Relaxed structures: Cmcm YGe3(010) on R32 Ni3S2(10-11)

1 cell of YGe3(010) on 1 of Ni3S2(10-11), with [100] along [1-10-1]; the film is strained by +3.6% and +0.5% in the plane and −1.1% along its normal. The learned potential PET-MAD placed the film on the substrate, for up to three pairs of terminations. DFT then relaxed up to 6 Å on each side of the interface, with the rest of the substrate held and the rest of the film rigid, and the same atoms of each slab alone.

The interface (12 Ge, 9 Ni, 6 S and 4 Y atoms), relaxed in r2SCAN+rVV10:
31
Lattice="4.0214 0 0 0.039 4.0212 0 0 0 44.8" pbc="T T F"
S 1.015 1.051 7.169
Ni 3.016 0.219 7.302
Ni 1.098 3.072 8.162
S 3.122 3.098 9.192
Ni 0.121 1.109 9.259
Ni 3.055 0.044 11.191
S 1.067 1.042 11.237
Ni 1.094 3.034 12.216
Ni 0.046 1.047 13.241
S 3.096 3.052 13.193
Ni 3.003 0.016 15.204
S 0.991 0.957 15.252
Ni 1.046 2.945 16.258
S 3.082 2.969 17.134
Ni 3.826 0.952 17.538
Y 1.482 2.99 19.205
Ge 3.494 0.985 19.986
Ge 3.53 2.997 21.598
Y 1.494 0.984 22.525
Ge 3.505 0.985 24.74
Ge 1.517 2.993 24.774
Ge 3.51 0.982 27.208
Ge 1.516 2.996 27.241
Y 3.527 2.993 29.464
Ge 1.498 0.984 30.398
Ge 1.514 2.997 31.989
Y 3.506 0.985 32.928
Ge 1.488 0.972 35.175
Ge 3.543 2.997 35.206
Ge 1.499 0.975 37.675
Ge 3.526 2.985 37.696

The strained slab of Cmcm YGe3(010) alone (12 Ge and 4 Y atoms), relaxed in r2SCAN+rVV10:
16
Lattice="4.0214 0 0 0.039 4.0212 0 0 0 32" pbc="T T F"
Y 1.48 2.981 6.842
Ge 3.471 0.97 7.336
Ge 3.49 2.98 9.079
Y 1.46 0.969 9.991
Ge 3.471 0.971 12.194
Ge 1.483 2.979 12.228
Ge 3.476 0.968 14.662
Ge 1.481 2.981 14.695
Y 3.493 2.978 16.918
Ge 1.463 0.97 17.852
Ge 1.48 2.982 19.443
Y 3.472 0.97 20.381
Ge 1.454 0.958 22.629
Ge 3.509 2.983 22.66
Ge 1.465 0.961 25.129
Ge 3.491 2.971 25.15

The interface (12 Ge, 9 Ni, 6 S and 4 Y atoms), relaxed in r2SCAN+rVV10:
31
Lattice="4.0214 0 0 0.039 4.0212 0 0 0 44.8" pbc="T T F"
S 1.015 1.051 6.919
Ni 3.016 0.219 7.052
Ni 1.098 3.072 7.911
S 3.122 3.098 8.942
Ni 0.121 1.109 9.009
Ni 3.055 0.044 10.941
S 1.067 1.042 10.986
Ni 1.094 3.034 11.965
S 3.095 3.053 12.95
Ni 0.054 1.051 12.991
Ni 3.012 0.022 14.951
S 1.015 1.002 14.985
Ni 1.064 3.004 16.008
S 3.066 2.989 16.932
Ni 4.021 1.009 17.037
Ge 1.024 1.506 19.103
Ge 3.058 3.986 19.143
Y 0.979 3.393 21.348
Ge 2.96 1.385 22.248
Ge 0.945 1.411 23.847
Y 2.974 3.422 24.785
Ge 2.955 1.411 27.007
Ge 0.961 3.424 27.041
Ge 2.951 1.416 29.475
Ge 0.963 3.423 29.508
Y 0.941 1.413 31.731
Ge 2.973 3.425 32.666
Ge 0.963 3.433 34.166
Y 2.955 1.39 35.261
Ge 0.966 3.213 36.633
Ge 2.98 3.623 37.961

The strained slab of Cmcm YGe3(010) alone (12 Ge and 4 Y atoms), relaxed in r2SCAN+rVV10:
16
Lattice="4.0214 0 0 0.039 4.0212 0 0 0 33.6" pbc="T T F"
Ge 3.241 3.385 7.054
Ge 2.635 1.379 8.371
Y 0.938 3.396 9.831
Ge 2.974 1.387 10.877
Ge 0.979 1.384 12.4
Y 3.008 3.395 13.338
Ge 2.989 1.384 15.561
Ge 0.995 3.397 15.594
Ge 2.985 1.389 18.028
Ge 0.997 3.396 18.062
Y 0.975 1.386 20.284
Ge 3.007 3.397 21.219
Ge 0.997 3.406 22.719
Y 2.989 1.362 23.814
Ge 1 3.185 25.186
Ge 3.014 3.596 26.514

The interface (12 Ge, 9 Ni, 6 S and 4 Y atoms), relaxed in r2SCAN+rVV10:
31
Lattice="4.0214 0 0 0.039 4.0212 0 0 0 44.8" pbc="T T F"
S 1.015 1.051 7.124
Ni 3.016 0.219 7.257
Ni 1.098 3.072 8.117
S 3.122 3.098 9.147
Ni 0.121 1.109 9.214
Ni 3.055 0.044 11.146
S 1.067 1.042 11.192
Ni 1.094 3.034 12.171
Ni 0.048 1.052 13.189
S 3.092 3.053 13.158
Ni 2.992 0.016 15.154
S 0.998 1.01 15.188
Ni 1.053 2.995 16.236
Ni 3.96 1.01 17.219
S 3.058 3.034 17.202
Ge 0.761 1.074 19.417
Ge 2.195 3.066 19.632
Ge 0.347 1.09 21.877
Ge 2.69 3.145 22.048
Y 0.644 3.104 24.218
Ge 2.636 1.095 25.152
Ge 2.653 3.108 26.743
Y 0.623 1.096 27.681
Ge 2.633 1.097 29.904
Ge 0.645 3.104 29.938
Ge 2.638 1.093 32.372
Ge 0.643 3.107 32.405
Y 2.655 3.103 34.598
Ge 0.624 1.096 35.551
Ge 0.642 3.104 37.276
Y 2.634 1.097 37.749

The strained slab of Cmcm YGe3(010) alone (12 Ge and 4 Y atoms), relaxed in r2SCAN+rVV10:
16
Lattice="4.0214 0 0 0.039 4.0212 0 0 0 32" pbc="T T F"
Ge 0.727 1.156 6.883
Ge 2.621 2.99 6.889
Ge 0.559 1.045 9.372
Ge 2.728 3.198 9.379
Y 0.681 3.092 11.618
Ge 2.673 1.083 12.553
Ge 2.69 3.095 14.144
Y 0.66 1.083 15.082
Ge 2.67 1.084 17.305
Ge 0.682 3.092 17.338
Ge 2.675 1.081 19.772
Ge 0.68 3.095 19.806
Y 2.692 3.091 21.999
Ge 0.661 1.084 22.952
Ge 0.679 3.092 24.677
Y 2.671 1.084 25.15
